Relaxed crystal structures

GdInO3 (P63cm), relaxed in r2SCAN+rVV10:
{"group": "P6_3cm", "cell": {"a": 6.337, "c": 12.317}, "sites": [["Gd", "2a", 0, 0, 0], ["Gd", "4b", "1/3", "2/3", 0.0367], ["In", "6c", 0.3335, 0, 0.2711], ["O", "2a", 0, 0, 0.3004], ["O", "4b", "1/3", "2/3", 0.2452], ["O", "6c", 0.3059, 0, 0.1013], ["O", "6c", 0.3617, 0, 0.4394]]}

Sc3VO6 (R-3), relaxed in r2SCAN+rVV10:
{"group": "R-3", "cell": {"a": 8.797, "c": 10.194}, "sites": [["Sc", "18f", 0.0431, 0.268, 0.2039], ["V", "3a", 0, 0, 0], ["V", "3b", 0, 0, 0.5], ["O", "18f", 0.024, 0.2094, 0.3998], ["O", "18f", 0.0271, 0.1875, 0.8773]]}

Sc3VO6 (Ia-3), relaxed in r2SCAN+rVV10:
{"group": "Ia-3", "cell": {"a": 9.704}, "sites": [["V", "8b", 0.25, 0.25, 0.25], ["Sc", "24d", 0.9623, 0, 0.25], ["O", "48e", 0.3887, 0.1579, 0.3798]]}

Mn3WO6 (R-3), relaxed in r2SCAN+rVV10:
{"group": "R-3", "cell": {"a": 8.824, "c": 10.292}, "sites": [["Mn", "18f", 0.0393, 0.2694, 0.209], ["W", "3a", 0, 0, 0], ["W", "3b", 0, 0, 0.5], ["O", "18f", 0.0172, 0.1821, 0.887], ["O", "18f", 0.0213, 0.1929, 0.398]]}
